Relaxed surfaces of Ir7Se8As5Te3 (R3)

Miller indices refer to the conventional cell with roughly a = 8.5 Å, c = 20.9 Å. A slab's termination, or an adsorbate's site, needn't be the most stable one. Unless it was free, the lattice is the bulk crystal's, which may come from another functional.

A (01-12) slab (10 As, 14 Ir, 16 Se and 6 Te atoms), relaxed in r2SCAN+rVV10 with the first 23 atoms held:
46
Lattice="8.5594 0 0 0 8.5786 0 0 0 24.9536" pbc="T T F"
Se 1.049 2.136 10.172
Se 2.17 7.472 10.206
Te 6.425 3.128 10.258
As 5.466 6.428 10.304
Ir 0.065 4.325 10.929
Ir 4.319 8.525 10.906
Ir 4.28 4.361 11.017
As 2.151 5.488 11.639
Se 6.407 1.035 11.734
Te 3.129 2.136 11.666
Se 7.461 6.404 11.722
Se 1.103 8.567 13.219
Se 0 3.277 13.275
As 5.222 4.304 13.318
Se 4.28 7.57 13.278
Ir 2.104 6.394 13.93
Ir 6.343 2.179 13.975
Ir 6.415 6.355 13.986
Ir 2.151 2.114 14.068
Te 7.565 0.006 14.688
As 4.28 1.074 14.746
Se 3.209 4.298 14.71
As 0 5.273 14.682
Se 0.045 3.228 7.242
Se 5.501 4.245 7.196
Se 4.289 7.449 7.245
As 1.194 8.544 7.294
Se 7.411 8.536 7.926
Ir 2.08 2.031 8.041
Ir 6.439 2.124 7.984
Ir 2.123 6.489 8.032
Ir 6.395 6.341 8.071
As 4.291 0.95 8.581
Te 3.276 4.266 8.552
As 0.015 5.337 8.643
Se 6.462 3.198 16.281
Se 5.379 6.457 16.29
As 1.199 2.091 16.371
Te 2.179 7.335 16.454
Ir 0.083 4.25 16.807
Ir 4.409 0.116 16.875
Ir 8.538 0.042 16.957
As 6.503 1.145 17.639
Se 2.164 5.102 17.775
Te 7.485 6.365 17.839
Se 3.077 1.877 17.886

A (01-12) slab (10 As, 14 Ir, 16 Se and 6 Te atoms), relaxed in r2SCAN+rVV10 with the first 23 atoms held:
46
Lattice="8.5594 0 0 0 8.5786 0 0 0 24.9536" pbc="T T F"
Se 1.049 2.136 10.172
Se 2.17 7.472 10.206
Te 6.425 3.128 10.258
As 5.466 6.428 10.304
Ir 0.065 4.325 10.929
Ir 4.319 8.525 10.906
Ir 4.28 4.361 11.017
As 2.151 5.488 11.639
Se 6.407 1.035 11.734
Te 3.129 2.136 11.666
Se 7.461 6.404 11.722
Se 1.103 8.567 13.219
Se 0 3.277 13.275
As 5.222 4.304 13.318
Se 4.28 7.57 13.278
Ir 2.104 6.394 13.93
Ir 6.343 2.179 13.975
Ir 6.415 6.355 13.986
Ir 2.151 2.114 14.068
Te 7.565 0.006 14.688
As 4.28 1.074 14.746
Se 3.209 4.298 14.71
As 0 5.273 14.682
Se 0.043 3.236 7.242
Se 5.502 4.252 7.21
Se 4.285 7.455 7.244
As 1.201 8.549 7.282
Se 7.402 8.538 7.842
Ir 2.079 2.037 8.041
Ir 6.438 2.126 7.981
Ir 2.12 6.493 8.031
Ir 6.393 6.349 8.07
As 4.29 0.952 8.58
Te 3.272 4.273 8.557
As 0.012 5.342 8.643
Se 6.457 3.201 16.282
Se 5.382 6.464 16.294
As 1.196 2.098 16.367
Te 2.177 7.336 16.448
Ir 0.078 4.25 16.809
Ir 4.407 0.116 16.874
Ir 8.535 0.048 16.96
As 6.495 1.15 17.64
Se 2.158 5.107 17.777
Te 7.489 6.37 17.847
Se 3.066 1.877 17.886

A (0001) slab (10 As, 14 Ir, 16 Se and 6 Te atoms), relaxed in r2SCAN+rVV10 with the first 18 atoms held:
46
Lattice="8.5594 0 0 -4.2797 7.4127 0 0 0 27.5637" pbc="T T F"
Se -1.099 3.071 11.541
Se 2.17 4.926 11.541
Se -1.071 6.829 11.541
As 0 0 12.322
Ir 6.415 1.192 12.805
Ir 2.104 1.261 12.805
Ir 4.319 4.96 12.805
Se 4.28 2.471 13.391
Se 1.103 3.094 14.172
Se -2.152 4.91 14.172
Se 1.049 6.821 14.172
Te -0.995 1.903 15.033
Te 3.129 5.6 15.033
Te -2.134 7.322 15.033
As 4.28 2.471 15.939
Ir 4.345 0.051 16.398
Ir 2.151 3.624 16.398
Ir 6.343 3.738 16.398
Se 1.034 1.966 7.231
Se -3.094 5.534 7.231
Se 2.06 7.325 7.231
Te 3.168 0.685 7.835
Te 6.382 2.401 7.835
Te 3.289 4.327 7.835
As 0 4.942 9.161
Ir 4.28 2.471 9.432
Ir 0.03 2.567 9.385
Ir -2.071 6.104 9.385
Ir 2.042 6.155 9.385
Se 0 0 9.88
As 5.226 0.576 10.71
As 2.165 2.599 10.71
As 5.448 4.238 10.71
Ir 0 0 16.477
Se 0 4.942 16.9
As 6.422 0.129 17.72
As 1.181 1.787 17.72
As 5.236 5.497 17.72
Se 3.212 0.61 18.582
Se 6.425 2.477 18.582
Se 3.202 4.326 18.582
As 0 4.942 19.377
Ir -0.026 2.455 19.617
Ir -2.141 6.208 19.617
Ir 2.167 6.163 19.617
Se 0 0 20.337

A (10-11) slab (20 As, 28 Ir, 32 Se and 12 Te atoms), relaxed in r2SCAN+rVV10 with the first 40 atoms held:
92
Lattice="8.5786 0 0 -0.0384 14.8364 0 0 0 28.3041" pbc="T T F"
As 5.488 3.148 11.449
As 1.179 10.566 11.449
Se 2.136 4.982 11.503
As 5.344 6.8 11.503
Se 6.406 12.4 11.503
As 1.036 14.218 11.503
Se 4.298 0.029 12.357
Se -0.01 7.447 12.357
Ir 4.325 4.93 12.743
Ir 0.017 12.349 12.743
Ir 2.114 1.164 12.85
Ir 6.394 1.303 12.809
Ir 6.384 8.582 12.85
Ir 2.086 8.721 12.809
Se 8.567 2.461 13.216
Se 4.259 9.879 13.216
Se 3.277 3.052 14.15
Se 7.547 10.47 14.15
Se 6.404 4.954 14.151
Te 3.128 6.748 14.153
Se 2.095 12.372 14.151
Te 7.398 14.166 14.153
As 5.273 1.903 14.962
Se 1.035 5.552 15.019
As 6.428 7.264 14.962
As 0.964 9.321 14.962
Se 5.305 12.971 15.019
As 2.12 14.682 14.962
Te 0.006 2.472 15.777
Te 4.276 9.89 15.777
Ir 4.255 0.015 16.246
Ir 8.525 7.433 16.246
Ir 6.355 3.708 16.311
Ir 4.361 7.366 16.343
Ir 2.046 11.126 16.311
Ir 0.053 14.784 16.343
Ir 2.179 3.759 16.364
Ir 6.449 11.178 16.364
As 4.304 4.942 16.901
As -0.005 12.36 16.901
Te 2.942 2.382 7.161
Se 6.379 14.817 7.166
Se 2.75 7.422 7.379
As 1.054 4.302 7.926
Se 1.166 0.61 7.98
Se 5.264 8.15 8.04
As 2.12 9.757 7.997
As 6.44 2.014 8.288
As 4.451 12.281 8.449
Te 4.415 4.953 8.529
Te -0.006 12.328 8.505
Ir 8.533 2.506 9.259
Ir 2.157 6.118 9.327
Ir 4.197 10.01 9.316
Ir 4.38 2.443 9.363
Ir 6.377 6.368 9.421
Ir 0.183 9.831 9.42
Ir 6.266 13.594 9.371
Ir 2.195 13.664 9.416
As 4.286 0.053 9.928
As 0.055 7.417 9.852
Se 7.455 4.366 10.565
Te 6.461 9.992 10.625
Se 7.593 0.553 10.69
Te 2.143 2.572 10.678
Se 3.269 7.993 10.692
Se 3.152 11.781 10.775
Se 3.199 1.835 17.6
Se 7.522 9.274 17.588
Se 3.291 12.964 17.649
Te 6.421 0.091 17.682
Se 7.579 5.531 17.676
Te 2.112 7.505 17.714
As 5.561 8.053 18.336
As 1.167 0.716 18.415
Se 6.433 2.564 18.526
As 1.087 4.307 18.49
As 5.372 11.722 18.524
Se 2.269 10.002 18.582
Se 4.336 4.936 19.308
Se 0.074 12.539 19.367
Ir 4.418 9.712 19.567
Ir 2.193 13.788 19.575
Ir 8.554 2.488 19.667
Ir 2.237 6.068 19.735
Ir 6.319 6.265 19.68
Ir 6.438 13.581 19.75
Se 4.234 14.189 20.662
Se 0.052 6.714 20.805
Se 4.138 7.613 20.93
Se 7.644 0.599 21.047
Te 7.533 4.388 21.294

A (01-15) slab (15 As, 21 Ir, 24 Se and 9 Te atoms), relaxed in r2SCAN+rVV10 with the first 25 atoms held:
69
Lattice="8.5594 0 0 4.2797 14.2058 0 0 0 26.8463" pbc="T T F"
Se 2.17 7.083 11.286
As 2.151 4.677 11.735
Se 7.461 5.47 12.201
Te 11.845 12.624 12.155
Se 8.559 1.979 12.272
Ir 6.343 0.687 12.437
Ir 4.319 7.736 12.368
Ir 2.151 0.589 12.493
Se 9.608 10.03 12.638
As 5.222 2.889 12.749
As 8.559 13.565 12.663
Te 6.425 10.891 13.139
Se 6.407 8.368 13.581
Se 3.209 2.291 14.006
Te 3.129 9.392 13.989
Se 4.28 5.861 14.106
Ir 2.104 4.519 14.194
Ir 6.415 4.459 14.228
Ir 8.625 11.687 14.257
As 8.559 3.184 14.396
Ir 4.28 11.682 14.351
Se 9.663 6.788 14.478
As 5.466 13.856 14.588
Se 6.449 0.636 14.945
As 10.71 12.436 15.394
Se 5.583 5.578 7.207
Te 3.303 4.769 8.274
Se 4.306 8.294 8.606
Se 1.118 2.536 8.947
Ir 2.133 7.047 8.911
Ir 6.482 6.972 8.902
As 9.82 9.29 9.087
As 8.591 5.935 9.206
Te 6.408 3.099 9.317
Se 7.433 9.093 9.595
Se 6.334 0.646 9.983
Te 3.157 1.606 10.187
Se 8.582 12.239 10.491
Ir 8.588 3.977 10.609
Ir 4.29 3.933 10.657
As 4.291 9.62 10.683
Ir 10.644 10.835 10.685
Ir 6.433 10.949 10.668
Se 5.427 13.197 10.835
As 5.459 6.088 10.931
Te 7.541 6.169 15.816
Se 7.486 13.232 15.846
Se 8.557 9.745 15.906
Ir 8.595 1.271 16.028
Ir 6.336 8.462 16.104
Ir 10.711 8.358 16.15
As 4.27 7.137 16.272
Se 5.356 3.6 16.39
As 5.216 10.637 16.378
Te 2.142 4.342 16.866
Se 2.097 1.835 17.323
Se 3.18 10.026 17.711
Ir 6.379 12.206 17.675
Ir 10.731 12.153 17.723
Te 7.409 2.865 17.805
Ir 4.362 5.4 17.838
Se 4.244 13.527 17.815
Ir 8.494 5.277 17.913
As 8.542 11.063 17.997
As 9.758 7.366 18.193
Se 6.423 8.411 18.597
As 6.446 5.95 19.032
Ir 8.534 9.084 19.301
Se 3.12 6.696 19.517
